Relaxed structures from a DFT study of Ge on Al's site at the 1/2⟨110⟩ edge dislocation in Al (Fm-3m)

They can include metastable forms and reference structures, such as a clean host or a free molecule. Learned potentials proposed many of the starting structures, and made any amorphous part.

The defect in the dipole's cell (Al743Ge), relaxed in PBEsol with the first 502 atoms held:
744
Lattice="44.2214 0 0 0.0733 27.8419 2.4589 0 0 9.8355" pbc="T T T"
Al 5.705 1.381 0.748
Al 17.616 1.38 0.744
Al 8.663 1.494 0.717
Al 11.652 1.538 0.703
Al 14.649 1.497 0.713
Al 35.269 0.74 0.849
Al 29.39 0.795 0.841
Al 38.201 0.826 0.834
Al 26.454 0.918 0.82
Al 41.128 0.952 0.814
Al 23.516 1.069 0.798
Al 44.054 1.094 0.795
Al 2.763 1.239 0.775
Al 20.571 1.227 0.774
Al 29.549 7.71 0.784
Al 26.724 7.805 0.781
Al 23.913 7.932 0.781
Al 43.688 7.966 0.775
Al 2.254 8.104 0.787
Al 21.132 8.079 0.795
Al 18.395 8.247 0.841
Al 4.997 8.258 0.827
Al 32.329 0.727 0.852
Al 7.69 8.405 0.917
Al 15.707 8.394 0.939
Al 10.361 8.413 1.019
Al 13.035 8.398 1.031
Al 7.086 3.719 1.524
Al 16.238 3.718 1.517
Al 10.112 3.793 1.476
Al 13.195 3.79 1.47
Al 33.798 3.027 1.644
Al 27.994 3.139 1.628
Al 30.898 3.052 1.641
Al 36.697 3.073 1.636
Al 39.597 3.172 1.621
Al 25.085 3.265 1.61
Al 42.499 3.298 1.605
Al 1.188 3.435 1.587
Al 22.164 3.411 1.589
Al 4.118 3.578 1.564
Al 19.221 3.568 1.561
Al 25.406 10.202 1.598
Al 22.637 10.352 1.61
Al 3.505 10.539 1.625
Al 19.889 10.521 1.634
Al 22.864 17.443 1.628
Al 20.097 17.596 1.641
Al 6.101 17.719 1.649
Al 17.312 17.719 1.646
Al 8.904 17.8 1.65
Al 11.71 17.828 1.65
Al 14.514 17.8 1.649
Al 6.241 10.697 1.658
Al 17.155 10.689 1.668
Al 8.977 10.79 1.696
Al 11.7 10.8 1.716
Al 14.421 10.78 1.704
Al 11.655 6.036 2.095
Al 8.524 6.027 2.199
Al 14.783 6.018 2.173
Al 5.454 5.922 2.335
Al 17.883 5.912 2.322
Al 32.364 5.342 2.441
Al 29.497 5.393 2.436
Al 35.23 5.352 2.439
Al 38.097 5.42 2.431
Al 26.625 5.492 2.425
Al 40.967 5.527 2.42
Al 23.745 5.62 2.411
Al 43.842 5.652 2.407
Al 2.512 5.784 2.388
Al 20.845 5.761 2.386
Al 24.095 12.63 2.425
Al 21.346 12.799 2.448
Al 24.37 19.717 2.442
Al 1.468 26.739 2.443
Al 22.008 26.727 2.445
Al 4.394 26.88 2.424
Al 19.069 26.879 2.423
Al 7.321 27.003 2.404
Al 16.133 27.007 2.401
Al 4.802 12.976 2.467
Al 18.598 12.964 2.473
Al 7.563 13.094 2.491
Al 10.326 13.146 2.512
Al 13.083 13.143 2.515
Al 15.841 13.085 2.497
Al 21.592 19.866 2.459
Al 4.633 19.992 2.464
Al 18.784 19.995 2.46
Al 7.463 20.091 2.46
Al 10.297 20.148 2.455
Al 13.13 20.15 2.454
Al 15.961 20.096 2.456
Al 27.911 26.417 2.5
Al 24.955 26.569 2.469
Al 42.76 26.595 2.463
Al 22.045 1.147 3.245
Al 1.297 1.166 3.244
Al 4.233 1.311 3.221
Al 19.095 1.305 3.219
Al 7.181 1.444 3.191
Al 16.135 1.446 3.186
Al 10.153 1.526 3.166
Al 13.155 1.528 3.164
Al 28.135 7.753 3.241
Al 25.316 7.866 3.239
Al 0.865 8.034 3.237
Al 22.517 8.003 3.244
Al 33.799 0.723 3.311
Al 30.859 0.752 3.307
Al 36.736 0.776 3.302
Al 27.922 0.852 3.29
Al 39.665 0.886 3.283
Al 24.986 0.992 3.268
Al 42.591 1.023 3.263
Al 3.632 8.179 3.261
Al 19.757 8.16 3.271
Al 6.349 8.34 3.325
Al 17.047 8.333 3.343
Al 22.78 15.08 3.26
Al 20.027 15.244 3.281
Al 6.145 15.385 3.292
Al 17.263 15.379 3.293
Al 8.927 15.467 3.3
Al 11.709 15.494 3.305
Al 14.488 15.464 3.302
Al 26.151 21.96 3.344
Al 23.22 22.108 3.301
Al 3.112 22.243 3.283
Al 20.329 22.245 3.282
Al 5.983 22.359 3.272
Al 8.851 22.444 3.263
Al 14.583 22.448 3.261
Al 17.453 22.364 3.269
Al 11.717 22.477 3.258
Al 9.027 8.428 3.433
Al 11.697 8.394 3.499
Al 14.37 8.41 3.452
Al 11.652 3.796 3.923
Al 2.65 3.506 4.036
Al 20.697 3.488 4.035
Al 17.735 3.647 4
Al 5.596 3.651 4.005
Al 8.59 3.769 3.958
Al 14.726 3.768 3.95
Al 32.348 3.03 4.102
Al 35.247 3.042 4.1
Al 29.447 3.089 4.094
Al 38.147 3.118 4.088
Al 26.541 3.199 4.078
Al 41.047 3.233 4.072
Al 23.627 3.337 4.059
Al 43.952 3.366 4.055
Al 26.798 10.138 4.054
Al 24.019 10.274 4.062
Al 21.261 10.434 4.079
Al 2.13 10.458 4.072
Al 4.874 10.62 4.099
Al 18.521 10.609 4.109
Al 15.787 10.747 4.146
Al 7.609 10.757 4.136
Al 24.239 17.359 4.075
Al 21.483 17.522 4.095
Al 4.702 17.663 4.107
Al 18.706 17.662 4.103
Al 7.502 17.765 4.108
Al 10.307 17.821 4.109
Al 13.113 17.821 4.108
Al 15.914 17.766 4.107
Al 24.828 24.307 4.126
Al 1.567 24.467 4.101
Al 21.895 24.46 4.102
Al 4.472 24.598 4.084
Al 18.979 24.6 4.082
Al 7.372 24.71 4.068
Al 16.072 24.715 4.065
Al 10.271 24.779 4.057
Al 13.17 24.782 4.056
Al 10.341 10.801 4.169
Al 13.059 10.794 4.173
Al 10.096 6.039 4.586
Al 13.213 6.032 4.57
Al 6.968 5.985 4.738
Al 16.353 5.978 4.715
Al 19.376 5.836 4.822
Al 3.973 5.853 4.828
Al 11.724 27.094 4.846
Al 33.797 5.339 4.899
Al 28.062 5.438 4.89
Al 30.931 5.361 4.898
Al 36.663 5.38 4.894
Al 39.532 5.47 4.885
Al 25.187 5.554 4.878
Al 42.403 5.588 4.873
Al 1.063 5.718 4.858
Al 22.299 5.689 4.859
Al 25.473 12.552 4.875
Al 22.72 12.714 4.894
Al 3.424 12.899 4.914
Al 19.973 12.884 4.919
Al 6.181 13.042 4.938
Al 17.221 13.032 4.944
Al 22.986 19.793 4.912
Al 20.191 19.933 4.919
Al 6.047 20.046 4.921
Al 17.374 20.05 4.917
Al 8.88 20.126 4.916
Al 14.546 20.129 4.914
Al 11.713 20.156 4.913
Al 26.432 26.49 4.943
Al 23.481 26.648 4.915
Al 44.226 26.667 4.911
Al 2.931 26.811 4.892
Al 20.538 26.804 4.893
Al 5.857 26.946 4.872
Al 17.601 26.947 4.871
Al 8.787 27.05 4.854
Al 14.664 27.054 4.852
Al 8.945 13.128 4.961
Al 14.462 13.121 4.967
Al 11.705 13.151 4.976
Al 29.393 26.355 4.975
Al 8.663 1.494 5.635
Al 11.652 1.538 5.621
Al 14.649 1.497 5.631
Al 26.454 0.919 5.738
Al 41.128 0.952 5.732
Al 23.516 1.069 5.716
Al 44.054 1.094 5.713
Al 2.763 1.239 5.692
Al 20.571 1.227 5.692
Al 5.705 1.381 5.666
Al 17.616 1.38 5.662
Al 29.549 7.71 5.702
Al 26.724 7.805 5.698
Al 23.913 7.932 5.698
Al 43.688 7.966 5.693
Al 2.254 8.104 5.704
Al 21.132 8.079 5.712
Al 4.997 8.258 5.745
Al 24.154 14.994 5.707
Al 21.405 15.164 5.73
Al 4.758 15.325 5.746
Al 18.647 15.317 5.747
Al 21.772 22.178 5.749
Al 4.548 22.304 5.736
Al 18.89 22.308 5.734
Al 7.418 22.407 5.726
Al 16.018 22.412 5.723
Al 10.284 22.468 5.719
Al 13.15 22.47 5.718
Al 32.329 0.727 5.77
Al 35.269 0.74 5.767
Al 29.39 0.795 5.759
Al 38.201 0.826 5.752
Al 18.395 8.247 5.759
Al 7.69 8.405 5.835
Al 7.536 15.433 5.756
Al 15.876 15.428 5.757
Al 10.318 15.488 5.762
Al 13.099 15.486 5.763
Al 24.678 22.036 5.776
Al 10.361 8.413 5.937
Al 13.035 8.397 5.948
Al 15.707 8.394 5.856
Al 7.086 3.719 6.442
Al 16.238 3.718 6.435
Al 10.112 3.792 6.393
Al 13.195 3.789 6.388
Al 27.994 3.139 6.546
Al 39.597 3.172 6.539
Al 25.085 3.265 6.528
Al 42.499 3.298 6.522
Al 1.188 3.435 6.505
Al 22.164 3.411 6.507
Al 4.118 3.578 6.481
Al 19.221 3.568 6.479
Al 25.406 10.202 6.516
Al 22.637 10.352 6.528
Al 3.505 10.539 6.543
Al 22.864 17.443 6.545
Al 20.435 24.532 6.55
Al 5.922 24.658 6.534
Al 17.525 24.662 6.532
Al 8.822 24.752 6.52
Al 11.72 24.79 6.514
Al 14.621 24.756 6.518
Al 33.798 3.027 6.561
Al 30.898 3.052 6.558
Al 36.697 3.073 6.554
Al 19.889 10.521 6.552
Al 6.241 10.697 6.576
Al 17.155 10.689 6.586
Al 8.977 10.79 6.614
Al 11.7 10.8 6.634
Al 14.421 10.78 6.622
Al 20.097 17.596 6.559
Al 6.101 17.719 6.567
Al 17.312 17.719 6.564
Al 8.904 17.8 6.567
Al 11.71 17.828 6.567
Al 14.514 17.8 6.566
Al 26.307 24.227 6.601
Al 23.359 24.385 6.572
Al 3.02 24.534 6.551
Al 11.655 6.036 7.013
Al 8.525 6.027 7.116
Al 14.782 6.018 7.09
Al 17.883 5.912 7.24
Al 38.097 5.42 7.349
Al 26.625 5.492 7.343
Al 40.967 5.527 7.338
Al 23.745 5.62 7.328
Al 43.842 5.652 7.325
Al 2.512 5.784 7.306
Al 20.845 5.761 7.304
Al 5.454 5.922 7.253
Al 24.095 12.63 7.343
Al 4.394 26.88 7.342
Al 19.069 26.879 7.341
Al 7.321 27.003 7.321
Al 16.133 27.007 7.319
Al 10.255 27.081 7.307
Al 13.195 27.084 7.307
Al 32.364 5.342 7.358
Al 29.497 5.393 7.354
Al 35.23 5.352 7.356
Al 21.346 12.799 7.365
Al 4.802 12.976 7.385
Al 18.598 12.964 7.391
Al 7.563 13.094 7.408
Al 10.326 13.146 7.43
Al 13.083 13.143 7.433
Al 15.841 13.085 7.415
Al 24.37 19.717 7.36
Al 21.592 19.866 7.376
Al 4.633 19.992 7.382
Al 18.784 19.995 7.377
Al 7.463 20.091 7.377
Al 10.297 20.148 7.373
Al 13.13 20.15 7.372
Al 15.961 20.096 7.374
Al 27.911 26.417 7.418
Al 24.955 26.569 7.387
Al 42.76 26.595 7.38
Al 1.468 26.739 7.361
Al 22.008 26.727 7.363
Al 4.233 1.311 8.139
Al 19.095 1.305 8.136
Al 7.181 1.444 8.108
Al 16.135 1.446 8.104
Al 10.153 1.526 8.083
Al 13.154 1.528 8.081
Al 33.799 0.723 8.229
Al 30.859 0.752 8.224
Al 36.736 0.776 8.219
Al 27.922 0.852 8.207
Al 39.665 0.886 8.2
Al 24.986 0.992 8.185
Al 42.591 1.023 8.18
Al 22.045 1.147 8.163
Al 1.297 1.166 8.161
Al 28.135 7.753 8.158
Al 25.316 7.866 8.156
Al 0.865 8.034 8.155
Al 22.518 8.003 8.161
Al 3.632 8.179 8.178
Al 19.757 8.159 8.188
Al 6.349 8.34 8.242
Al 22.78 15.08 8.178
Al 20.027 15.244 8.198
Al 6.145 15.385 8.21
Al 17.263 15.379 8.211
Al 8.927 15.467 8.218
Al 11.709 15.494 8.223
Al 14.488 15.464 8.22
Al 23.22 22.108 8.219
Al 3.112 22.243 8.201
Al 20.329 22.245 8.2
Al 5.983 22.359 8.19
Al 8.851 22.444 8.18
Al 14.583 22.448 8.178
Al 17.453 22.364 8.187
Al 11.717 22.477 8.176
Al 17.047 8.334 8.26
Al 26.151 21.96 8.262
Al 9.026 8.428 8.35
Al 11.697 8.394 8.416
Al 14.37 8.41 8.369
Al 11.652 3.796 8.841
Al 17.735 3.647 8.917
Al 5.597 3.651 8.922
Al 8.59 3.769 8.875
Al 14.726 3.768 8.867
Al 32.348 3.03 9.02
Al 35.247 3.042 9.017
Al 29.447 3.089 9.011
Al 38.147 3.118 9.005
Al 26.541 3.199 8.996
Al 41.047 3.233 8.989
Al 23.627 3.337 8.976
Al 43.952 3.366 8.972
Al 2.649 3.506 8.953
Al 20.697 3.488 8.953
Al 26.798 10.138 8.971
Al 24.019 10.274 8.979
Al 21.261 10.434 8.996
Al 2.13 10.458 8.99
Al 4.874 10.62 9.017
Al 18.522 10.609 9.026
Al 24.239 17.359 8.993
Al 21.483 17.522 9.012
Al 4.702 17.663 9.024
Al 18.706 17.662 9.021
Al 7.502 17.765 9.025
Al 10.307 17.821 9.026
Al 13.113 17.821 9.025
Al 15.914 17.766 9.024
Al 24.828 24.307 9.044
Al 1.567 24.467 9.018
Al 21.895 24.46 9.019
Al 4.472 24.598 9.001
Al 18.979 24.6 8.999
Al 7.372 24.71 8.985
Al 16.072 24.715 8.983
Al 10.271 24.779 8.975
Al 13.17 24.782 8.974
Al 15.787 10.747 9.063
Al 7.609 10.757 9.053
Al 10.341 10.801 9.086
Al 13.059 10.794 9.09
Al 10.095 6.039 9.503
Al 13.213 6.032 9.488
Al 16.352 5.978 9.631
Al 19.376 5.836 9.739
Al 3.973 5.853 9.745
Al 6.968 5.985 9.654
Al 33.797 5.339 9.816
Al 28.062 5.438 9.807
Al 30.931 5.361 9.815
Al 36.663 5.38 9.811
Al 39.532 5.47 9.802
Al 25.187 5.554 9.795
Al 42.403 5.588 9.79
Al 1.063 5.718 9.775
Al 22.299 5.689 9.777
Al 25.473 12.552 9.792
Al 22.72 12.714 9.812
Al 3.424 12.899 9.832
Al 19.973 12.884 9.837
Al 22.986 19.793 9.829
Al 20.191 19.933 9.836
Al 6.047 20.046 9.838
Al 17.374 20.05 9.834
Al 8.88 20.126 9.833
Al 14.546 20.129 9.831
Al 11.713 20.156 9.83
Al 23.481 26.648 9.833
Al 44.226 26.667 9.828
Al 2.931 26.811 9.81
Al 20.538 26.804 9.81
Al 5.857 26.946 9.79
Al 17.601 26.948 9.788
Al 8.787 27.05 9.771
Al 11.724 27.094 9.764
Al 14.664 27.054 9.77
Al 6.181 13.042 9.855
Al 17.221 13.032 9.861
Al 8.945 13.128 9.878
Al 14.462 13.122 9.884
Al 11.705 13.151 9.893
Al 29.393 26.355 9.893
Al 26.432 26.49 9.86
Al 24.154 14.994 10.624
Al 21.405 15.164 10.648
Al 7.418 22.407 10.643
Al 16.018 22.412 10.64
Al 10.284 22.468 10.636
Al 13.15 22.47 10.635
Al 4.758 15.325 10.664
Al 18.647 15.317 10.664
Al 7.536 15.433 10.673
Al 15.876 15.428 10.674
Al 10.318 15.488 10.68
Al 13.099 15.486 10.681
Al 24.677 22.036 10.693
Al 21.772 22.178 10.667
Al 4.548 22.304 10.654
Al 18.89 22.308 10.651
Al 17.525 24.662 11.449
Al 8.822 24.751 11.437
Al 11.72 24.79 11.431
Al 14.621 24.756 11.435
Al 26.307 24.227 11.519
Al 23.359 24.385 11.489
Al 3.02 24.534 11.468
Al 20.435 24.532 11.468
Al 5.922 24.658 11.452
Al 10.255 27.081 12.225
Al 13.195 27.084 12.224
Al 32.38 7.661 0.786
Al 35.213 7.67 0.785
Al 38.048 7.733 0.779
Al 40.876 7.837 0.775
Al 31.078 17.03 1.531
Al 33.797 17.017 1.52
Ge 36.526 17.014 1.546
Al 30.993 10.009 1.591
Al 33.796 9.986 1.591
Al 36.603 10.017 1.591
Al 28.194 10.084 1.593
Al 39.406 10.107 1.592
Al 42.198 10.234 1.595
Al 0.751 10.38 1.605
Al 28.344 17.11 1.566
Al 39.265 17.136 1.59
Al 25.61 17.272 1.602
Al 41.997 17.296 1.618
Al 0.531 17.454 1.637
Al 3.307 17.599 1.646
Al 32.459 19.418 2.202
Al 35.134 19.426 2.223
Al 29.786 19.413 2.287
Al 37.805 19.438 2.332
Al 32.407 12.328 2.394
Al 35.186 12.323 2.397
Al 29.628 12.377 2.4
Al 37.968 12.385 2.404
Al 26.855 12.482 2.409
Al 40.743 12.508 2.412
Al 43.51 12.657 2.426
Al 2.047 12.818 2.445
Al 27.101 19.546 2.389
Al 40.503 19.576 2.42
Al 43.25 19.729 2.456
Al 1.819 19.866 2.466
Al 30.88 26.31 2.529
Al 33.878 26.28 2.536
Al 36.865 26.335 2.519
Al 39.82 26.451 2.489
Al 30.964 7.679 3.244
Al 33.797 7.659 3.245
Al 36.631 7.695 3.241
Al 39.463 7.781 3.236
Al 42.285 7.9 3.233
Al 31.043 14.689 3.186
Al 33.804 14.669 3.179
Al 36.557 14.672 3.212
Al 28.282 14.768 3.21
Al 39.314 14.79 3.221
Al 25.528 14.91 3.235
Al 42.075 14.936 3.245
Al 0.61 15.097 3.267
Al 3.373 15.255 3.281
Al 41.55 21.98 3.325
Al 0.234 22.114 3.298
Al 38.569 21.851 3.406
Al 29.195 21.825 3.464
Al 32.329 21.783 3.594
Al 35.44 21.792 3.565
Al 32.395 9.991 4.049
Al 32.441 17.022 3.978
Al 35.158 17.014 4.004
Al 29.713 17.058 4.006
Al 37.898 17.07 4.039
Al 26.977 17.185 4.043
Al 29.592 10.04 4.051
Al 35.2 9.996 4.051
Al 38.005 10.059 4.051
Al 40.804 10.167 4.051
Al 43.588 10.305 4.057
Al 40.628 17.216 4.061
Al 43.372 17.376 4.088
Al 1.916 17.528 4.101
Al 39.93 24.184 4.15
Al 42.872 24.327 4.119
Al 30.812 24.04 4.214
Al 33.884 24.025 4.235
Al 27.795 24.149 4.163
Al 36.944 24.061 4.196
Al 31.122 19.407 4.694
Al 33.797 19.42 4.657
Al 36.466 19.391 4.721
Al 28.446 19.463 4.802
Al 39.147 19.498 4.841
Al 31.017 12.345 4.854
Al 33.797 12.321 4.852
Al 28.24 12.423 4.863
Al 36.578 12.351 4.861
Al 39.357 12.443 4.866
Al 42.128 12.58 4.876
Al 0.668 12.738 4.893
Al 25.742 19.634 4.88
Al 41.87 19.656 4.902
Al 0.42 19.799 4.922
Al 3.224 19.931 4.925
Al 41.291 26.523 4.934
Al 32.375 26.285 4.995
Al 35.376 26.297 4.99
Al 38.345 26.387 4.964
Al 32.42 14.67 5.639
Al 32.381 7.662 5.704
Al 35.214 7.671 5.702
Al 38.048 7.734 5.697
Al 40.876 7.838 5.693
Al 29.661 14.719 5.657
Al 35.177 14.67 5.654
Al 37.939 14.729 5.677
Al 26.903 14.833 5.681
Al 40.699 14.857 5.692
Al 43.454 15.016 5.715
Al 1.991 15.178 5.733
Al 1.674 22.179 5.749
Al 27.651 21.885 5.85
Al 40.073 21.911 5.815
Al 43.007 22.048 5.768
Al 37.022 21.799 5.935
Al 30.766 21.792 6.004
Al 33.886 21.782 6.058
Al 31.077 17.031 6.449
Al 33.794 17.016 6.44
Al 30.993 10.009 6.508
Al 33.797 9.987 6.508
Al 36.603 10.019 6.509
Al 28.194 10.083 6.511
Al 39.406 10.108 6.509
Al 42.198 10.234 6.512
Al 0.751 10.38 6.522
Al 36.522 17.032 6.464
Al 28.344 17.11 6.484
Al 39.261 17.135 6.504
Al 25.61 17.272 6.519
Al 41.997 17.296 6.536
Al 0.531 17.454 6.555
Al 3.307 17.599 6.564
Al 29.295 24.082 6.647
Al 38.442 24.113 6.63
Al 41.405 24.255 6.592
Al 0.111 24.398 6.568
Al 32.345 24.025 6.691
Al 35.425 24.029 6.677
Al 32.457 19.421 7.123
Al 35.131 19.404 7.136
Al 29.785 19.413 7.205
Al 37.802 19.425 7.242
Al 32.406 12.325 7.311
Al 35.187 12.329 7.315
Al 29.627 12.377 7.317
Al 37.968 12.392 7.323
Al 26.855 12.482 7.327
Al 40.745 12.506 7.33
Al 43.511 12.656 7.343
Al 27.1 19.546 7.307
Al 40.499 19.576 7.338
Al 2.047 12.819 7.362
Al 43.249 19.729 7.374
Al 1.818 19.867 7.383
Al 30.88 26.309 7.447
Al 36.864 26.333 7.437
Al 39.819 26.451 7.407
Al 33.879 26.279 7.454
Al 31.04 14.687 8.105
Al 33.796 14.663 8.1
Al 36.557 14.696 8.125
Al 28.28 14.768 8.127
Al 39.321 14.787 8.143
Al 30.965 7.679 8.162
Al 33.797 7.658 8.162
Al 36.631 7.695 8.158
Al 39.463 7.781 8.153
Al 42.285 7.899 8.151
Al 25.528 14.91 8.153
Al 42.077 14.934 8.163
Al 0.611 15.098 8.183
Al 3.373 15.254 8.199
Al 41.548 21.979 8.243
Al 0.232 22.114 8.215
Al 38.562 21.842 8.326
Al 29.194 21.825 8.381
Al 32.333 21.784 8.511
Al 35.447 21.784 8.471
Al 32.438 17.016 8.902
Al 35.153 17.022 8.893
Al 29.712 17.058 8.923
Al 37.891 17.073 8.928
Al 29.592 10.04 8.968
Al 32.394 9.989 8.967
Al 35.199 9.995 8.967
Al 38.006 10.057 8.967
Al 40.804 10.166 8.968
Al 43.588 10.305 8.975
Al 26.977 17.185 8.961
Al 40.626 17.211 8.982
Al 43.371 17.377 9.006
Al 1.916 17.528 9.019
Al 42.872 24.327 9.037
Al 30.811 24.04 9.132
Al 27.795 24.149 9.081
Al 36.942 24.059 9.112
Al 39.927 24.181 9.067
Al 33.888 24.023 9.151
Al 31.124 19.406 9.612
Al 33.801 19.415 9.579
Al 36.465 19.41 9.638
Al 28.447 19.463 9.719
Al 31.016 12.345 9.772
Al 33.794 12.316 9.769
Al 36.578 12.345 9.775
Al 28.24 12.423 9.78
Al 39.36 12.439 9.783
Al 42.13 12.579 9.795
Al 0.669 12.737 9.811
Al 39.141 19.488 9.76
Al 25.743 19.634 9.799
Al 41.867 19.654 9.82
Al 0.419 19.799 9.839
Al 3.223 19.931 9.843
Al 32.377 26.284 9.912
Al 35.376 26.298 9.907
Al 38.345 26.387 9.88
Al 41.291 26.521 9.851
Al 35.171 14.649 10.564
Al 29.661 14.719 10.574
Al 32.418 14.671 10.558
Al 37.941 14.714 10.586
Al 26.903 14.833 10.599
Al 40.698 14.857 10.611
Al 43.453 15.016 10.633
Al 1.991 15.178 10.651
Al 40.07 21.907 10.731
Al 43.006 22.047 10.685
Al 1.674 22.179 10.666
Al 27.652 21.884 10.767
Al 30.768 21.792 10.921
Al 37.013 21.804 10.862
Al 33.881 21.785 10.972
Al 38.443 24.115 11.545
Al 41.404 24.254 11.508
Al 0.111 24.397 11.486
Al 32.344 24.026 11.609
Al 35.423 24.033 11.596
Al 29.295 24.082 11.565
